Relaxed crystal structures

Al2AsP (I-42d), relaxed in r2SCAN+rVV10:
{"group": "I-42d", "cell": {"a": 5.567, "c": 11.123}, "sites": [["As", "4a", 0, 0, 0], ["P", "4b", 0, 0, 0.5], ["Al", "8d", 0.2611, 0.25, 0.125]]}
